Relaxed structures from a DFT study of these cases, among others:
- the reaction Mg* + F* + HNMe2(g) → Mg(NMe2)* + HF(g) at a top Mg atom (originally bonded to 5 F) on MgF2(110)
- the reaction Mg(NMe2)* + F* → Mg vacancy + MgF(NMe2)(g) at a top Mg atom (originally bonded to 5 F) on MgF2(110)
- the reaction Mg* + 2 F* → Mg vacancy + MgF2(g) at a top Mg atom (originally bonded to 5 F) on MgF2(110)
- the reaction Mg* + 2 F* + HNMe2(g) → Mg vacancy + MgF(NMe2)(g) + HF(g) at a top Mg atom (originally bonded to 5 F) on MgF2(110)
- the vacancy left by removing a top Mg atom (originally bonded to 5 F) and 2 F on MgF2(110)
- the etch reaction MgF2(s) + HNMe2(g) → MgF(NMe2)(g) + HF(g) of bulk MgF2 (P42/mnm)
- the reaction Mg* + F* + Ga(NMe2)3(g) → Mg(NMe2)* + GaF(NMe2)2(g) at a top Mg atom (originally bonded to 5 F) on MgF2(110)
- the reaction Mg* + 2 F* + Ga(NMe2)3(g) → Mg vacancy + MgF(NMe2)(g) + GaF(NMe2)2(g) at a top Mg atom (originally bonded to 5 F) on MgF2(110)

They can include metastable forms and reference structures, such as a clean host or a free molecule. Learned potentials proposed many of the starting structures, and made any amorphous part.

A slab (C2F95H6Mg48N), relaxed in r2SCAN+rVV10 with the first 40 atoms held:
152
Lattice="13.0206 0 0 6.5103 12.1487 0 0 0 30" pbc="T T F"
F 0.002 -0.001 6
F 6.512 -0.001 6
F 6.512 3.036 6
F 13.023 3.036 6
F 6.512 6.074 6
F 13.022 6.073 6
F 6.512 9.111 6
F 13.022 9.111 6
Mg 6.51 1.518 7.135
Mg 13.02 1.518 7.135
Mg 6.51 4.555 7.135
Mg 13.02 4.555 7.135
Mg 6.51 7.592 7.135
Mg 13.02 7.592 7.135
Mg 6.51 10.629 7.135
Mg 13.02 10.629 7.135
F 2.028 1.517 7.167
F 4.482 1.518 7.162
F 8.538 1.517 7.167
F 10.992 1.518 7.162
F 4.481 4.555 7.162
F 8.538 4.554 7.167
F 10.992 4.554 7.162
F 15.048 4.555 7.167
F 4.481 7.592 7.163
F 8.538 7.591 7.167
F 10.992 7.591 7.162
F 15.048 7.592 7.167
F 8.538 10.629 7.167
F 10.992 10.629 7.162
F 15.048 10.629 7.167
F 17.503 10.629 7.162
Mg 3.255 -0.001 7.346
Mg 9.765 -0.001 7.346
Mg 3.255 3.036 7.346
Mg 9.765 3.036 7.346
Mg 3.255 6.074 7.346
Mg 9.765 6.073 7.346
Mg 9.765 9.11 7.346
Mg 16.275 9.111 7.346
F 6.505 0.009 8.535
F 13.012 3.034 8.541
F 6.517 6.061 8.524
F 13.011 6.071 8.543
F 6.504 9.121 8.542
F 13.016 9.116 8.545
F 19.525 12.145 8.546
F 6.516 3.031 8.554
F 3.281 0.014 9.263
F 9.737 3.032 9.26
F 3.289 3.062 9.285
F 3.276 6.043 9.285
F 9.75 6.067 9.259
F 9.775 9.124 9.256
F 16.279 9.101 9.262
F 16.259 12.139 9.262
Mg 13.02 0.005 10.528
F 1.293 1.51 10.512
Mg 3.253 1.536 10.548
Mg 9.764 1.506 10.525
F 11.708 1.507 10.504
Mg 6.51 3.03 10.514
Mg 13.022 3.032 10.515
F 11.71 4.549 10.51
Mg 9.765 4.555 10.531
F 14.311 4.55 10.546
Mg 6.512 6.112 10.457
Mg 13.022 6.07 10.519
F 5.222 7.619 10.502
F 7.821 7.627 10.451
Mg 9.767 7.601 10.526
F 11.713 7.595 10.507
F 14.312 7.589 10.515
Mg 6.513 9.13 10.526
Mg 13.024 9.093 10.531
F 7.813 10.644 10.524
Mg 9.767 10.638 10.532
F 11.725 10.614 10.522
F 14.32 10.615 10.502
Mg 16.275 10.614 10.537
F 18.229 10.641 10.541
Mg 13.022 12.116 10.481
F 5.239 1.512 10.595
F 7.798 1.508 10.558
F 7.798 4.547 10.572
F 5.25 4.555 10.585
Mg 16.275 7.572 10.559
Mg 3.258 4.566 10.699
F 9.742 3.022 11.801
F 9.733 6.076 11.81
F 9.761 9.117 11.81
F 16.265 9.115 11.818
F 9.791 12.146 11.813
F 16.241 12.147 11.823
F 3.238 2.954 11.86
F 16.291 6.156 11.875
F 6.669 6.252 12.401
F 0.004 0.005 12.516
F 12.908 2.984 12.476
F 12.903 6.112 12.479
F 6.538 9.145 12.518
F 13.046 9.093 12.527
F 13.055 12.032 12.46
F 6.654 2.98 12.642
F 4.667 4.535 13.312
F 14.931 4.589 13.474
Mg 6.545 4.736 13.569
Mg 3.274 0.056 13.723
Mg 6.512 1.342 13.708
Mg 9.799 3.016 13.7
Mg 9.777 6.093 13.723
Mg 16.283 9.029 13.729
Mg 9.778 9.14 13.725
Mg 16.284 12.104 13.738
Mg 13.007 4.552 13.822
F 2.05 1.532 13.937
F 10.969 1.483 13.912
Mg 13.041 1.526 13.921
F 4.568 1.563 13.931
Mg 3.227 3.165 13.885
F 8.505 4.506 13.924
F 10.959 4.554 13.871
F 4.528 7.567 13.943
F 8.555 7.612 13.941
F 10.996 7.616 13.898
Mg 13.049 7.553 13.934
Mg 6.523 7.658 13.931
F 15.055 10.591 13.94
F 17.506 10.588 13.901
Mg 6.522 10.654 13.935
F 8.56 10.668 13.911
F 11.016 10.663 13.911
F 8.501 1.532 13.975
Mg 3.329 5.908 13.984
F 15.071 7.532 13.995
Mg 13.035 10.556 13.955
F 6.544 6.026 14.936
F 6.54 0.01 15.025
F 12.993 3.067 15.013
F 12.951 6.02 15.032
F 12.994 0.018 15.071
F 6.555 9.145 15.089
F 13.002 9.065 15.096
H 5.51 3.71 15.53
N 3.493 4.4 15.574
C 4.733 4.036 16.248
H 14.542 4.858 16.202
C 2.474 4.537 16.621
H 5.185 4.85 16.829
H 4.589 3.182 16.93
H 2.297 3.593 17.158
H 15.791 5.28 17.378

A slab (C2F95H6Mg48N), relaxed in r2SCAN+rVV10 with the first 40 atoms held:
152
Lattice="13.0206 0 0 6.5103 12.1487 0 0 0 30" pbc="T T F"
F 0.002 -0.001 6
F 6.512 -0.001 6
F 6.512 3.036 6
F 13.023 3.036 6
F 6.512 6.074 6
F 13.022 6.073 6
F 6.512 9.111 6
F 13.022 9.111 6
Mg 6.51 1.518 7.135
Mg 13.02 1.518 7.135
Mg 6.51 4.555 7.135
Mg 13.02 4.555 7.135
Mg 6.51 7.592 7.135
Mg 13.02 7.592 7.135
Mg 6.51 10.629 7.135
Mg 13.02 10.629 7.135
F 2.028 1.517 7.167
F 4.482 1.518 7.162
F 8.538 1.517 7.167
F 10.992 1.518 7.162
F 4.481 4.555 7.162
F 8.538 4.554 7.167
F 10.992 4.554 7.162
F 15.048 4.555 7.167
F 4.481 7.592 7.163
F 8.538 7.591 7.167
F 10.992 7.591 7.162
F 15.048 7.592 7.167
F 8.538 10.629 7.167
F 10.992 10.629 7.162
F 15.048 10.629 7.167
F 17.503 10.629 7.162
Mg 3.255 -0.001 7.346
Mg 9.765 -0.001 7.346
Mg 3.255 3.036 7.346
Mg 9.765 3.036 7.346
Mg 3.255 6.074 7.346
Mg 9.765 6.073 7.346
Mg 9.765 9.11 7.346
Mg 16.275 9.111 7.346
F 6.518 0.004 8.547
F 13.017 6.064 8.533
F 6.528 9.111 8.547
F 13.046 9.104 8.538
F 13.012 0.004 8.556
F 6.525 3.04 8.551
F 13.019 3.048 8.564
F 6.517 6.074 8.55
F 9.729 9.09 9.247
F 3.22 0.019 9.254
F 9.759 0.007 9.264
F 3.213 3.034 9.278
F 9.757 3.038 9.264
F 9.764 6.06 9.262
F 16.243 6.059 9.259
F 16.255 9.121 9.256
F 11.731 10.603 10.449
Mg 6.477 0.006 10.532
F 5.201 1.537 10.504
Mg 9.752 1.519 10.54
F 11.712 1.54 10.541
Mg 6.493 3.039 10.54
Mg 13.015 3.029 10.55
Mg 9.752 4.549 10.539
F 5.202 4.554 10.505
Mg 6.486 6.069 10.535
Mg 13 6.095 10.477
F 5.207 7.599 10.492
Mg 9.757 7.582 10.531
F 11.71 7.612 10.467
F 14.313 7.594 10.529
Mg 16.274 7.597 10.513
Mg 6.509 9.107 10.525
Mg 13.027 9.12 10.517
Mg 9.772 10.614 10.486
Mg 16.27 10.638 10.541
F 18.221 10.613 10.496
Mg 19.505 12.141 10.544
F 1.271 1.515 10.571
Mg 3.239 1.526 10.608
F 7.798 1.518 10.562
Mg 3.244 4.544 10.57
F 11.719 4.546 10.563
F 7.8 4.558 10.563
F 14.286 4.565 10.609
F 7.801 7.574 10.56
F 7.805 10.635 10.565
F 14.315 10.651 10.558
F 9.955 12.062 11.744
F 9.806 0.012 11.824
F 9.772 3.037 11.823
F 3.301 6.106 11.788
F 9.794 6.064 11.818
F 9.776 9.099 11.789
F 16.265 9.111 11.802
F 3.256 3.071 11.864
F 12.88 6.2 12.44
F 6.419 0.012 12.52
F 6.461 3.04 12.53
F 6.413 6.055 12.524
F 6.461 9.085 12.505
F 12.988 9.141 12.507
F 19.345 12.103 12.515
F 12.939 3.052 12.665
F 1.961 1.278 13.244
Mg 9.81 12.116 13.644
Mg 9.823 0.02 13.742
Mg 9.69 3.029 13.732
Mg 12.959 4.72 13.693
F 14.898 4.705 13.656
Mg 9.731 6.072 13.73
Mg 16.27 6.072 13.694
Mg 9.704 9.107 13.699
Mg 16.213 9.115 13.714
F 8.503 10.632 13.829
Mg 6.425 1.532 13.942
F 8.524 1.485 13.874
Mg 2.939 2.978 13.868
Mg 6.4 4.536 13.949
F 8.503 4.569 13.887
F 4.437 7.61 13.933
Mg 6.464 7.577 13.929
F 8.492 7.573 13.86
F 10.944 7.607 13.936
F 14.999 7.584 13.867
Mg 12.975 7.666 13.909
Mg 6.47 10.597 13.899
F 10.975 10.576 13.936
F 17.469 10.59 13.944
Mg 13.005 10.661 13.934
F 15.03 10.674 13.872
F 4.379 1.543 13.983
Mg 13.163 1.467 13.967
F 4.344 4.506 14.018
F 10.983 4.521 13.973
F 11.02 1.607 14.056
F 12.914 6.093 14.989
F 6.463 0.016 15.077
F 6.559 3.033 15.085
F 6.458 6.064 15.07
F 6.538 9.097 15.059
F 13.06 9.141 15.075
F 19.438 12.095 15.064
N 1.517 2.537 15.408
H 2.236 0.517 15.6
H 13.852 4.486 15.976
C 2.047 1.416 16.203
C 14.185 3.545 16.414
H 2.982 1.682 16.718
H 1.336 1.069 16.963
H 13.386 3.197 17.086
H 15.039 3.794 17.064

A slab (C2F95H6Mg48N), relaxed in r2SCAN+rVV10 with the first 40 atoms held:
152
Lattice="13.0206 0 0 6.5103 12.1487 0 0 0 30" pbc="T T F"
F 0.002 -0.001 6
F 6.512 -0.001 6
F 6.512 3.036 6
F 13.023 3.036 6
F 6.512 6.074 6
F 13.022 6.073 6
F 6.512 9.111 6
F 13.022 9.111 6
Mg 6.51 1.518 7.135
Mg 13.02 1.518 7.135
Mg 6.51 4.555 7.135
Mg 13.02 4.555 7.135
Mg 6.51 7.592 7.135
Mg 13.02 7.592 7.135
Mg 6.51 10.629 7.135
Mg 13.02 10.629 7.135
F 2.028 1.517 7.167
F 4.482 1.518 7.162
F 8.538 1.517 7.167
F 10.992 1.518 7.162
F 4.481 4.555 7.162
F 8.538 4.554 7.167
F 10.992 4.554 7.162
F 15.048 4.555 7.167
F 4.481 7.592 7.163
F 8.538 7.591 7.167
F 10.992 7.591 7.162
F 15.048 7.592 7.167
F 8.538 10.629 7.167
F 10.992 10.629 7.162
F 15.048 10.629 7.167
F 17.503 10.629 7.162
Mg 3.255 -0.001 7.346
Mg 9.765 -0.001 7.346
Mg 3.255 3.036 7.346
Mg 9.765 3.036 7.346
Mg 3.255 6.074 7.346
Mg 9.765 6.073 7.346
Mg 9.765 9.11 7.346
Mg 16.275 9.111 7.346
F 6.514 0 8.548
F 13.018 0.008 8.538
F 6.515 3.037 8.549
F 6.515 6.075 8.548
F 13.02 6.065 8.541
F 6.518 9.11 8.545
F 13.027 9.108 8.546
F 13.02 3.037 8.555
F 3.232 0.023 9.268
F 9.768 0.003 9.26
F 3.223 3.029 9.28
F 9.773 3.036 9.26
F 9.769 6.071 9.261
F 16.252 6.056 9.261
F 9.753 9.108 9.255
F 16.26 9.112 9.254
Mg 6.498 0.003 10.531
F 5.21 1.521 10.534
F 7.809 1.518 10.534
Mg 9.758 1.517 10.531
F 11.721 1.524 10.543
Mg 6.501 3.038 10.533
Mg 13.016 3.037 10.524
F 5.212 4.558 10.52
F 7.811 4.557 10.532
Mg 9.76 4.556 10.531
F 11.723 4.553 10.543
Mg 6.502 6.07 10.531
Mg 13.012 6.092 10.497
F 5.209 7.592 10.507
F 7.809 7.585 10.542
Mg 9.762 7.592 10.532
F 11.716 7.602 10.496
F 14.312 7.6 10.532
Mg 16.274 7.593 10.516
Mg 6.506 9.101 10.529
Mg 13.016 9.12 10.531
F 7.801 10.62 10.531
Mg 9.765 10.632 10.523
F 11.723 10.625 10.504
F 14.318 10.634 10.538
Mg 16.27 10.629 10.532
F 18.221 10.611 10.482
Mg 6.498 12.126 10.493
F 1.27 1.515 10.593
Mg 3.248 1.528 10.621
Mg 3.253 4.542 10.578
F 14.295 4.557 10.591
F 9.789 0.002 11.815
F 9.779 3.038 11.81
F 9.794 6.066 11.818
F 16.287 6.109 11.791
F 9.778 9.103 11.8
F 16.278 9.113 11.805
F 9.802 12.094 11.809
F 3.274 3.065 11.866
F 6.54 3.046 12.507
F 6.5 6.079 12.513
F 12.93 6.15 12.475
F 6.47 9.095 12.516
F 12.989 9.119 12.522
F 13.024 12.136 12.51
F 19.392 12.051 12.459
F 12.906 3.053 12.598
F 1.91 1.456 13.506
Mg 3.217 0.022 13.749
Mg 13.008 1.399 13.726
Mg 9.712 3.034 13.714
F 14.961 4.628 13.713
Mg 9.755 6.079 13.732
Mg 16.272 6.072 13.7
Mg 9.746 9.124 13.712
Mg 16.252 9.105 13.718
Mg 16.262 12.142 13.728
F 4.475 1.497 13.802
Mg 13.01 4.662 13.758
Mg 6.469 1.52 13.909
F 8.532 1.502 13.888
Mg 3.214 3.036 13.91
F 4.472 4.594 13.872
Mg 6.474 4.553 13.931
F 8.537 4.569 13.893
F 4.464 7.6 13.919
Mg 6.496 7.578 13.932
F 8.527 7.597 13.88
F 10.977 7.597 13.941
Mg 13.001 7.631 13.94
F 15.021 7.587 13.892
Mg 6.488 10.589 13.934
F 8.496 10.618 13.853
F 10.965 10.629 13.936
Mg 12.992 10.648 13.938
F 15.029 10.627 13.887
F 11.001 1.55 13.953
F 11.006 4.516 13.973
F 17.48 10.623 13.951
F 13.017 0.025 15.013
F 12.99 6.05 15.033
F 6.508 0.016 15.068
F 6.533 3.028 15.052
F 6.535 6.069 15.069
F 6.508 9.092 15.081
F 13.025 9.129 15.084
H 13.454 2.868 15.252
H 2.468 0.569 15.787
N 2.58 2.74 15.821
C 14.296 3.141 16.094
H 14.177 4.226 16.16
H 3.995 1.308 16.38
C 2.912 1.446 16.351
H 13.834 2.682 16.978
H 2.531 1.281 17.368

A slab (C2F95H6Mg48N), relaxed in r2SCAN+rVV10 with the first 40 atoms held:
152
Lattice="13.0206 0 0 6.5103 12.1487 0 0 0 30" pbc="T T F"
F 0.002 -0.001 6
F 6.512 -0.001 6
F 6.512 3.036 6
F 13.023 3.036 6
F 6.512 6.074 6
F 13.022 6.073 6
F 6.512 9.111 6
F 13.022 9.111 6
Mg 6.51 1.518 7.135
Mg 13.02 1.518 7.135
Mg 6.51 4.555 7.135
Mg 13.02 4.555 7.135
Mg 6.51 7.592 7.135
Mg 13.02 7.592 7.135
Mg 6.51 10.629 7.135
Mg 13.02 10.629 7.135
F 2.028 1.517 7.167
F 4.482 1.518 7.162
F 8.538 1.517 7.167
F 10.992 1.518 7.162
F 4.481 4.555 7.162
F 8.538 4.554 7.167
F 10.992 4.554 7.162
F 15.048 4.555 7.167
F 4.481 7.592 7.163
F 8.538 7.591 7.167
F 10.992 7.591 7.162
F 15.048 7.592 7.167
F 8.538 10.629 7.167
F 10.992 10.629 7.162
F 15.048 10.629 7.167
F 17.503 10.629 7.162
Mg 3.255 -0.001 7.346
Mg 9.765 -0.001 7.346
Mg 3.255 3.036 7.346
Mg 9.765 3.036 7.346
Mg 3.255 6.074 7.346
Mg 9.765 6.073 7.346
Mg 9.765 9.11 7.346
Mg 16.275 9.111 7.346
F 6.511 3.03 8.54
F 13.018 3.018 8.524
F 6.513 6.073 8.538
F 13.019 6.078 8.538
F 6.508 9.134 8.53
F 13.02 9.122 8.545
F 13.018 12.141 8.544
F 6.513 12.141 8.55
F 3.219 0.019 9.269
F 9.783 3.026 9.256
F 3.233 3.057 9.296
F 3.253 6.041 9.292
F 9.763 6.079 9.252
F 9.745 9.137 9.258
F 16.295 9.098 9.268
F 16.307 12.127 9.258
F 5.212 1.502 10.522
F 7.821 1.495 10.494
Mg 9.766 1.506 10.519
F 11.731 1.492 10.543
Mg 6.507 3.023 10.511
Mg 13.017 3.068 10.456
F 7.817 4.54 10.505
Mg 9.765 4.557 10.53
F 11.714 4.576 10.464
F 14.306 4.569 10.537
Mg 6.508 6.059 10.513
Mg 13.023 6.097 10.512
F 5.218 7.584 10.493
F 7.816 7.594 10.47
Mg 9.765 7.603 10.522
F 11.712 7.625 10.495
F 14.315 7.617 10.525
Mg 6.508 9.077 10.47
Mg 13.021 9.121 10.526
Mg 9.763 10.648 10.53
F 11.716 10.637 10.53
F 14.325 10.634 10.532
Mg 16.277 10.606 10.531
Mg 6.509 12.147 10.504
Mg 13.019 12.147 10.524
F 1.265 1.506 10.594
Mg 3.252 1.553 10.571
F 5.22 4.54 10.557
Mg 16.276 7.554 10.571
F 7.786 10.636 10.594
F 18.253 10.632 10.59
Mg 3.253 4.555 10.739
F 9.805 3.01 11.799
F 9.768 6.09 11.791
F 9.736 9.135 11.81
F 16.311 9.118 11.83
F 9.744 12.146 11.82
F 16.299 12.132 11.802
F 3.224 2.946 11.917
F 16.275 6.152 11.906
F 12.873 3.104 12.396
F 6.504 9.003 12.443
F 6.618 2.962 12.464
F 6.624 6.113 12.471
F 12.908 6.153 12.472
F 13.021 9.141 12.513
F 13.021 12.139 12.512
F 19.523 12.142 12.684
F 14.899 4.542 13.492
F 4.621 4.555 13.487
Mg 3.278 0.075 13.72
Mg 13.035 1.704 13.67
Mg 9.777 3.022 13.711
Mg 9.761 6.096 13.703
Mg 16.277 9.023 13.74
Mg 9.766 9.146 13.723
Mg 6.516 10.45 13.682
Mg 16.256 12.107 13.702
Mg 6.549 4.531 13.805
F 8.566 4.549 13.819
Mg 12.986 4.632 13.827
F 11.055 1.429 13.944
Mg 6.509 1.519 13.91
F 8.584 1.489 13.891
F 10.978 4.556 13.871
Mg 6.509 7.524 13.937
F 8.538 7.638 13.906
F 10.976 7.633 13.883
Mg 13.02 7.619 13.92
Mg 13.022 10.635 13.927
F 15.082 10.579 13.915
F 17.566 10.638 13.944
F 8.482 10.7 13.934
F 10.964 10.672 13.916
F 1.934 1.458 14.03
F 4.468 1.56 13.989
Mg 3.252 5.919 14.05
F 4.508 7.568 14.003
F 15.036 7.561 13.98
Mg 3.267 3.202 14.058
F 12.931 3.047 14.949
F 6.632 3.047 14.999
F 6.636 6.008 15.022
F 12.904 6.092 15.025
F 6.543 9.14 15.011
F 6.559 0.004 15.054
F 12.978 9.131 15.068
N 3.246 4.548 15.731
H 5.348 4.51 16.101
H 14.164 4.586 16.1
C 4.405 4.535 16.631
C 15.108 4.562 16.629
H 2.076 3.677 17.286
H 4.382 3.661 17.301
H 4.417 5.423 17.283
H 15.127 5.438 17.296

A molecule (C2FH6MgN), relaxed in r2SCAN+rVV10:
11
C2FH6MgN
Mg -0.765 1.934 0.399
F -1.404 3.53 0.736
N -0.081 0.21 0.041
C -0.351 -0.965 0.839
C 0.785 -0.128 -1.067
H -1.006 -0.736 1.685
H 0.57 -1.407 1.254
H -0.845 -1.76 0.255
H 1.007 0.747 -1.686
H 1.752 -0.537 -0.728
H 0.337 -0.887 -1.728
